Relaxed structures from a DFT study of interstitial Cl at the Cd core of the 30° Shockley partial in CdTe (F-43m)

They can include metastable forms and reference structures, such as a clean host or a free molecule. Learned potentials proposed many of the starting structures, and made any amorphous part.

The defect in the perfect supercell (Cd288ClTe288), relaxed in r2SCAN:
577
Lattice="24.0947 -22.7167 0 24.0947 22.7167 0 0 0 18.5481" pbc="T T T"
Te 32.122 -8.513 0.001
Cd 34.806 -7.566 0.005
Te 26.768 -4.731 -0.002
Te 34.792 -4.725 0.005
Te 42.845 -4.736 0.005
Cd 29.449 -3.783 0.003
Cd 37.474 -3.793 0.003
Te 29.442 -0.942 0.003
Te 37.475 -0.946 0.003
Te 45.517 -0.948 -0.001
Cd 24.096 0 0
Cd 32.122 -0.004 0.005
Cd 40.156 -0.012 0.003
Te 24.097 2.839 0.002
Te 32.123 2.841 0.004
Te 40.159 2.833 0
Cd 18.749 3.785 -0.001
Cd 26.773 3.787 0.005
Cd 34.795 3.801 0.003
Te 18.749 6.622 0.002
Te 26.776 6.627 0.005
Te 34.802 6.639 0.001
Cd 13.395 7.571 -0.001
Cd 21.424 7.572 0.004
Cd 29.45 7.578 0.004
Cd 37.484 7.569 -0.001
Te 13.396 10.406 0.002
Te 21.426 10.409 0.006
Te 29.454 10.417 0.002
Cd 16.073 11.358 0.005
Cd 24.1 11.358 0.005
Cd 32.131 11.357 0
Te 16.07 14.195 0.007
Te 24.103 14.196 0.003
Cd 18.746 15.139 0.006
Cd 26.777 15.144 0.001
Te 26.794 17.983 -0.002
Cd 21.422 18.927 0.001
Cd 22.758 -18.936 2.314
Te 22.759 -16.096 2.313
Te 30.796 -16.091 2.313
Cd 17.404 -15.15 2.314
Cd 25.436 -15.148 2.312
Te 17.403 -12.31 2.314
Te 25.433 -12.309 2.312
Te 33.47 -12.303 2.317
Cd 12.051 -11.363 2.317
Cd 20.081 -11.365 2.313
Cd 28.112 -11.362 2.313
Te 12.053 -8.523 2.316
Te 20.077 -8.525 2.314
Te 28.09 -8.522 2.309
Te 36.152 -8.522 2.3
Cd 14.729 -7.579 2.314
Cd 22.753 -7.578 2.318
Cd 30.764 -7.571 2.308
Cd 38.836 -7.585 2.343
Te 6.705 -4.734 2.317
Te 14.729 -4.74 2.314
Te 22.749 -4.738 2.313
Te 30.784 -4.73 2.317
Te 38.826 -4.74 2.299
Cd 9.38 -3.789 2.315
Cd 17.405 -3.795 2.315
Cd 25.424 -3.787 2.311
Cd 33.472 -3.795 2.343
Cd 41.5 -3.797 2.328
Te 9.379 -0.95 2.313
Te 17.409 -0.956 2.316
Te 41.497 -0.952 2.322
Te 1.349 -0.946 2.314
Te 25.43 -0.947 2.318
Te 33.459 -0.947 2.32
Cd 4.024 0.001 2.313
Cd 12.056 -0.005 2.312
Cd 20.085 -0.008 2.315
Cd 28.107 0.002 2.323
Cd 36.13 0.018 2.309
Cd 44.173 -0.009 2.319
Te 4.024 2.84 2.313
Te 12.055 2.833 2.312
Te 20.087 2.83 2.314
Te 28.109 2.843 2.323
Te 44.177 2.834 2.316
Te 36.138 2.857 2.315
Cd 6.701 3.788 2.313
Cd 14.735 3.77 2.312
Cd 22.762 3.784 2.323
Cd 30.785 3.794 2.318
Cd 38.823 3.782 2.318
Te 14.739 6.606 2.308
Te 22.763 6.622 2.322
Te 30.788 6.633 2.321
Te 38.821 6.624 2.316
Cd 9.379 7.576 2.316
Cd 17.409 7.573 2.32
Cd 25.438 7.571 2.324
Cd 33.466 7.574 2.324
Te 17.409 10.41 2.325
Te 25.441 10.41 2.322
Te 33.468 10.414 2.32
Cd 12.057 11.358 2.324
Cd 20.083 11.359 2.323
Cd 28.115 11.359 2.322
Te 20.085 14.196 2.326
Te 28.123 14.198 2.315
Cd 22.758 15.142 2.321
Cd 30.798 15.144 2.315
Te 22.781 17.982 2.309
Cd 25.452 18.931 2.313
Te 24.101 -19.878 4.632
Cd 26.777 -18.933 4.631
Te 18.743 -16.094 4.632
Te 26.774 -16.094 4.631
Cd 21.42 -15.15 4.631
Cd 29.452 -15.145 4.63
Te 13.388 -12.31 4.635
Te 21.419 -12.31 4.631
Te 29.448 -12.308 4.631
Cd 16.066 -11.366 4.633
Cd 24.096 -11.364 4.631
Cd 32.13 -11.358 4.638
Te 16.064 -8.526 4.633
Te 24.093 -8.524 4.633
Te 32.087 -8.521 4.622
Cd 10.714 -7.578 4.634
Cd 18.741 -7.581 4.633
Cd 26.772 -7.578 4.639
Cd 34.768 -7.587 4.592
Te 10.716 -4.739 4.633
Te 18.742 -4.741 4.633
Te 26.751 -4.737 4.629
Te 42.88 -4.739 4.621
Cd 5.363 -3.788 4.634
Cd 13.392 -3.794 4.632
Cd 21.419 -3.792 4.634
Cd 29.425 -3.79 4.624
Cd 37.488 -3.75 4.595
Te 13.392 -0.955 4.631
Te 21.421 -0.953 4.635
Te 5.363 -0.949 4.632
Te 29.445 -0.946 4.636
Te 37.468 -0.91 4.625
Te 45.523 -0.947 4.635
Cd 0.007 -0.001 4.632
Cd 8.039 -0.005 4.631
Cd 16.069 -0.009 4.633
Cd 24.098 -0.003 4.64
Cd 32.119 0.018 4.627
Cd 40.158 -0.009 4.644
Te 8.037 2.834 4.631
Te 16.069 2.828 4.635
Te 24.097 2.837 4.641
Te 40.16 2.839 4.636
Te 32.122 2.856 4.636
Cd 10.714 3.78 4.63
Cd 18.747 3.77 4.633
Cd 26.774 3.785 4.645
Cd 34.806 3.782 4.645
Cd 42.835 3.781 4.633
Te 10.714 6.616 4.633
Te 18.753 6.607 4.628
Te 26.773 6.625 4.644
Te 34.805 6.625 4.639
Cd 13.401 7.543 4.627
Cd 21.423 7.571 4.64
Cd 29.449 7.572 4.643
Cd 37.483 7.566 4.636
Te 13.407 10.373 4.618
Te 21.425 10.407 4.64
Te 29.452 10.412 4.641
Cd 16.067 11.381 4.641
Cd 24.098 11.356 4.64
Cd 32.128 11.357 4.638
Te 24.117 14.194 4.629
Te 32.132 14.196 4.636
Cd 18.723 15.134 4.644
Cd 26.788 15.146 4.633
Te 26.783 17.985 4.636
Cd 21.451 18.927 4.629
Te 34.807 -4.734 4.652
Te 16.049 14.21 4.679
Te 36.073 -8.629 6.839
Te 38.893 -4.642 6.843
Te 30.777 -16.11 6.95
Te 25.434 -12.307 6.95
Te 30.747 -4.74 6.938
Cd 33.41 -3.754 6.938
Cd 41.544 -3.753 6.923
Te 33.454 -0.913 6.942
Cd 12.053 -0.01 6.95
Te 12.051 2.828 6.949
Cd 17.409 7.544 6.944
Te 17.418 10.374 6.935
Cd 12.029 11.289 6.924
Te 20.12 14.194 6.936
Cd 22.784 15.146 6.946
Cd 22.767 -18.927 6.952
Te 22.761 -16.089 6.951
Cd 17.403 -15.153 6.952
Cd 25.439 -15.146 6.95
Te 17.403 -12.312 6.951
Te 33.438 -12.344 6.956
Cd 20.081 -11.367 6.95
Cd 28.113 -11.361 6.952
Te 12.05 -8.526 6.952
Te 20.079 -8.527 6.95
Te 28.111 -8.522 6.954
Cd 14.727 -7.581 6.951
Cd 22.756 -7.579 6.951
Cd 30.799 -7.584 6.977
Te 6.701 -4.737 6.952
Te 14.728 -4.742 6.951
Te 22.754 -4.739 6.952
Cd 9.376 -3.793 6.951
Cd 17.404 -3.796 6.951
Cd 25.431 -3.791 6.957
Te 9.376 -0.954 6.95
Te 17.406 -0.957 6.951
Te 25.436 -0.951 6.956
Te 1.346 -0.948 6.951
Te 41.523 -0.913 6.96
Cd 4.021 -0.007 6.951
Cd 20.083 -0.008 6.954
Cd 28.116 -0.006 6.961
Cd 36.151 -0.014 6.977
Cd 44.197 0.015 6.957
Te 4.016 2.832 6.95
Te 20.083 2.83 6.955
Te 28.111 2.836 6.961
Te 36.143 2.835 6.96
Te 44.185 2.853 6.952
Cd 6.693 3.771 6.951
Cd 14.728 3.774 6.955
Cd 22.758 3.784 6.959
Cd 30.788 3.785 6.963
Cd 38.821 3.777 6.957
Te 14.728 6.609 6.958
Te 22.757 6.622 6.961
Te 30.787 6.626 6.96
Te 38.821 6.62 6.954
Cd 9.36 7.543 6.954
Cd 25.433 7.572 6.962
Cd 33.465 7.568 6.958
Te 25.435 10.41 6.961
Te 33.466 10.409 6.956
Cd 20.078 11.358 6.959
Cd 28.11 11.357 6.958
Cd 36.144 11.35 6.953
Te 28.118 14.196 6.955
Cd 30.793 15.141 6.954
Te 22.77 17.985 6.96
Cd 25.442 18.929 6.956
Cd 38.775 -7.554 7.055
Te 24.101 -19.88 9.27
Cd 26.777 -18.933 9.269
Te 18.742 -16.096 9.271
Te 26.775 -16.094 9.269
Cd 21.418 -15.151 9.27
Cd 29.452 -15.144 9.269
Te 13.388 -12.312 9.271
Te 21.418 -12.31 9.269
Te 29.451 -12.307 9.269
Cd 16.065 -11.368 9.27
Cd 24.096 -11.364 9.269
Cd 32.129 -11.337 9.272
Te 16.064 -8.528 9.269
Te 24.092 -8.525 9.269
Te 32.169 -8.507 9.274
Cd 10.712 -7.579 9.271
Cd 18.741 -7.582 9.269
Cd 26.772 -7.579 9.271
Cd 34.913 -7.553 9.288
Cl 37.484 -6.634 9.284
Te 10.714 -4.74 9.27
Te 18.741 -4.742 9.268
Te 26.766 -4.737 9.272
Te 42.835 -4.738 9.274
Te 34.667 -4.64 9.277
Cd 37.488 -3.891 9.282
Cd 5.362 -3.79 9.271
Cd 13.39 -3.795 9.269
Cd 21.418 -3.794 9.27
Cd 29.452 -3.796 9.277
Te 5.361 -0.951 9.27
Te 13.391 -0.956 9.269
Te 21.421 -0.955 9.271
Te 29.451 -0.952 9.278
Te 37.481 -0.989 9.277
Te 45.526 -0.95 9.273
Cd 0.008 -0.004 9.271
Cd 8.038 -0.008 9.269
Cd 16.068 -0.012 9.269
Cd 24.098 -0.004 9.274
Cd 32.131 -0.006 9.28
Cd 40.14 -0.018 9.277
Te 8.037 2.83 9.269
Te 16.069 2.826 9.271
Te 24.096 2.836 9.276
Te 32.126 2.841 9.279
Te 40.159 2.831 9.274
Cd 10.716 3.776 9.27
Cd 18.745 3.777 9.273
Cd 26.773 3.783 9.279
Cd 34.806 3.781 9.277
Cd 42.833 3.778 9.271
Te 10.715 6.611 9.27
Te 18.743 6.613 9.275
Te 26.772 6.623 9.279
Te 34.804 6.623 9.275
Cd 13.389 7.583 9.273
Cd 21.415 7.572 9.278
Cd 29.448 7.572 9.278
Cd 37.483 7.563 9.273
Te 13.39 10.409 9.274
Te 21.418 10.41 9.279
Te 29.45 10.411 9.276
Cd 16.105 11.288 9.28
Cd 24.092 11.36 9.279
Cd 32.127 11.354 9.274
Te 16.213 14.088 9.286
Te 24.105 14.198 9.277
Te 32.131 14.194 9.272
Cd 18.814 15.126 9.279
Cd 26.778 15.142 9.275
Te 26.784 17.981 9.273
Cd 21.404 18.92 9.275
Cd 38.76 -7.538 11.511
Cd 22.767 -18.927 11.589
Te 22.761 -16.089 11.588
Te 30.777 -16.11 11.588
Cd 17.403 -15.153 11.589
Cd 25.439 -15.145 11.588
Te 17.403 -12.312 11.588
Te 25.434 -12.307 11.588
Te 33.437 -12.345 11.588
Cd 20.081 -11.367 11.588
Cd 28.113 -11.36 11.586
Te 12.05 -8.526 11.589
Te 20.079 -8.527 11.587
Te 28.111 -8.522 11.587
Cd 14.727 -7.581 11.587
Cd 22.756 -7.579 11.587
Cd 30.801 -7.585 11.572
Te 6.701 -4.736 11.589
Te 14.728 -4.742 11.587
Te 22.753 -4.739 11.588
Te 30.749 -4.74 11.614
Cd 9.377 -3.792 11.588
Cd 17.405 -3.796 11.587
Cd 25.431 -3.791 11.588
Cd 33.411 -3.757 11.616
Cd 41.555 -3.756 11.628
Te 9.376 -0.954 11.588
Te 17.407 -0.957 11.587
Te 25.435 -0.95 11.592
Te 1.346 -0.948 11.591
Te 33.455 -0.915 11.616
Te 41.523 -0.915 11.593
Cd 4.021 -0.007 11.589
Cd 12.053 -0.01 11.588
Cd 20.083 -0.008 11.588
Cd 28.115 -0.005 11.595
Cd 36.153 -0.016 11.577
Cd 44.197 0.014 11.589
Te 4.016 2.832 11.589
Te 12.052 2.827 11.589
Te 20.083 2.83 11.592
Te 28.111 2.837 11.596
Te 36.144 2.834 11.593
Te 44.185 2.853 11.591
Cd 6.693 3.77 11.588
Cd 14.728 3.774 11.587
Cd 22.758 3.784 11.594
Cd 30.788 3.786 11.594
Cd 38.82 3.777 11.591
Te 14.727 6.609 11.588
Te 22.757 6.623 11.595
Te 30.787 6.627 11.595
Te 38.821 6.62 11.591
Cd 9.36 7.542 11.587
Cd 17.409 7.542 11.608
Cd 25.432 7.572 11.596
Cd 33.465 7.569 11.592
Te 17.418 10.372 11.623
Te 25.435 10.411 11.596
Te 33.466 10.409 11.591
Cd 12.031 11.278 11.628
Cd 20.078 11.359 11.6
Cd 28.11 11.358 11.595
Cd 36.144 11.351 11.59
Te 20.119 14.195 11.623
Te 28.118 14.197 11.594
Cd 22.783 15.146 11.609
Cd 30.793 15.141 11.59
Te 22.769 17.985 11.591
Cd 25.441 18.929 11.589
Te 36.07 -8.638 11.726
Te 38.896 -4.629 11.72
Te 24.101 -19.878 13.908
Cd 26.777 -18.933 13.908
Te 18.743 -16.094 13.909
Te 26.774 -16.094 13.907
Cd 21.42 -15.15 13.908
Cd 29.451 -15.146 13.908
Te 13.388 -12.31 13.908
Te 21.419 -12.31 13.907
Te 29.447 -12.309 13.908
Cd 16.066 -11.367 13.907
Cd 24.096 -11.363 13.906
Cd 32.13 -11.359 13.907
Te 16.065 -8.526 13.905
Te 24.093 -8.524 13.904
Te 32.084 -8.522 13.929
Cd 10.714 -7.578 13.907
Cd 18.741 -7.581 13.904
Cd 26.773 -7.577 13.902
Te 10.716 -4.738 13.906
Te 18.742 -4.741 13.904
Te 26.752 -4.737 13.915
Te 34.803 -4.735 13.906
Te 42.879 -4.742 13.936
Cd 5.363 -3.787 13.908
Cd 13.392 -3.794 13.905
Cd 21.419 -3.792 13.905
Cd 29.426 -3.789 13.928
Te 13.392 -0.955 13.906
Te 21.421 -0.952 13.907
Te 5.363 -0.948 13.908
Te 29.445 -0.946 13.918
Te 37.469 -0.912 13.931
Te 45.523 -0.949 13.911
Cd 0.006 -0.002 13.91
Cd 8.039 -0.004 13.908
Cd 16.069 -0.01 13.905
Cd 24.097 -0.003 13.909
Cd 32.119 0.017 13.931
Cd 40.16 -0.009 13.91
Te 8.037 2.834 13.907
Te 16.069 2.828 13.906
Te 24.097 2.837 13.912
Te 40.16 2.838 13.912
Te 32.122 2.856 13.92
Cd 10.715 3.78 13.908
Cd 18.747 3.77 13.915
Cd 26.774 3.786 13.913
Cd 34.806 3.782 13.908
Cd 42.836 3.781 13.91
Te 10.715 6.615 13.907
Te 18.753 6.606 13.924
Te 26.773 6.626 13.914
Te 34.805 6.625 13.91
Cd 13.402 7.543 13.921
Cd 21.422 7.571 13.916
Cd 29.449 7.573 13.913
Cd 37.483 7.566 13.909
Te 13.41 10.371 13.935
Te 21.425 10.408 13.919
Te 29.451 10.412 13.912
Cd 16.069 11.382 13.916
Cd 24.098 11.356 13.917
Cd 32.128 11.357 13.909
Te 16.046 14.21 13.877
Te 24.117 14.195 13.925
Te 32.132 14.196 13.909
Cd 18.72 15.131 13.917
Cd 26.788 15.146 13.916
Te 26.784 17.985 13.908
Cd 21.448 18.924 13.923
Cd 34.764 -7.589 13.968
Cd 37.48 -3.751 13.971
Cd 22.758 -18.936 16.226
Te 22.759 -16.096 16.226
Te 30.796 -16.091 16.224
Cd 17.404 -15.15 16.227
Cd 25.436 -15.148 16.226
Te 17.404 -12.31 16.226
Te 25.433 -12.309 16.225
Te 33.471 -12.304 16.227
Cd 12.051 -11.363 16.226
Cd 20.081 -11.365 16.225
Cd 28.112 -11.361 16.226
Te 12.053 -8.523 16.225
Te 20.077 -8.525 16.223
Te 28.088 -8.522 16.232
Cd 14.73 -7.579 16.224
Cd 22.753 -7.578 16.22
Cd 30.762 -7.57 16.243
Cd 38.838 -7.589 16.219
Te 6.705 -4.734 16.225
Te 14.729 -4.74 16.224
Te 22.749 -4.738 16.226
Te 30.782 -4.729 16.235
Cd 9.38 -3.789 16.225
Cd 17.405 -3.795 16.222
Cd 25.424 -3.787 16.234
Cd 33.47 -3.795 16.218
Cd 41.502 -3.797 16.231
Te 9.379 -0.95 16.226
Te 17.409 -0.956 16.223
Te 41.498 -0.953 16.231
Te 1.349 -0.946 16.228
Te 25.431 -0.947 16.23
Te 33.459 -0.946 16.237
Cd 4.024 0.001 16.227
Cd 12.056 -0.005 16.225
Cd 20.085 -0.008 16.227
Cd 28.108 0.002 16.232
Cd 36.131 0.018 16.246
Cd 44.174 -0.009 16.227
Te 4.024 2.84 16.226
Te 12.056 2.832 16.226
Te 20.087 2.83 16.232
Te 28.109 2.843 16.234
Te 44.177 2.834 16.227
Te 36.138 2.857 16.237
Cd 6.701 3.788 16.225
Cd 14.736 3.769 16.23
Cd 22.761 3.785 16.231
Cd 30.785 3.794 16.239
Cd 38.823 3.781 16.23
Te 14.74 6.604 16.239
Te 22.763 6.623 16.234
Te 30.788 6.633 16.233
Te 38.822 6.624 16.229
Cd 9.38 7.575 16.223
Cd 17.409 7.574 16.232
Cd 25.438 7.572 16.235
Cd 33.466 7.574 16.226
Te 17.409 10.41 16.232
Te 25.44 10.411 16.235
Te 33.468 10.414 16.227
Cd 12.058 11.357 16.23
Cd 20.084 11.358 16.237
Cd 28.114 11.36 16.231
Te 20.085 14.196 16.233
Te 28.123 14.198 16.234
Cd 22.758 15.142 16.233
Cd 30.798 15.144 16.229
Te 22.782 17.982 16.241
Cd 25.453 18.931 16.232
Te 36.152 -8.523 16.259
Te 38.827 -4.743 16.259
Te 24.101 -19.879 18.544
Cd 26.777 -18.931 18.543
Te 18.742 -16.098 18.545
Te 26.779 -16.091 18.543
Cd 21.418 -15.151 18.544
Cd 29.457 -15.142 18.543
Te 13.389 -12.307 18.545
Te 21.417 -12.311 18.543
Te 29.455 -12.303 18.543
Cd 16.066 -11.364 18.544
Cd 24.095 -11.364 18.543
Cd 32.135 -11.352 18.546
Te 16.066 -8.524 18.543
Te 24.08 -8.524 18.543
Cd 10.718 -7.576 18.545
Cd 18.743 -7.579 18.543
Cd 26.752 -7.57 18.545
Te 10.717 -4.737 18.544
Te 18.738 -4.74 18.543
Cd 5.372 -3.785 18.545
Cd 13.393 -3.792 18.543
Cd 21.414 -3.793 18.544
Te 13.395 -0.953 18.543
Te 21.421 -0.954 18.545
Te 5.366 -0.946 18.544
Cd 0.003 -0.003 18.545
Cd 8.041 0.001 18.543
Cd 16.074 -0.014 18.544
Te 8.041 2.84 18.543
Te 16.077 2.823 18.545
Cd 10.718 3.787 18.543
Cd 42.836 3.777 18.546
Te 10.716 6.625 18.544
Te 32.137 14.197 18.546
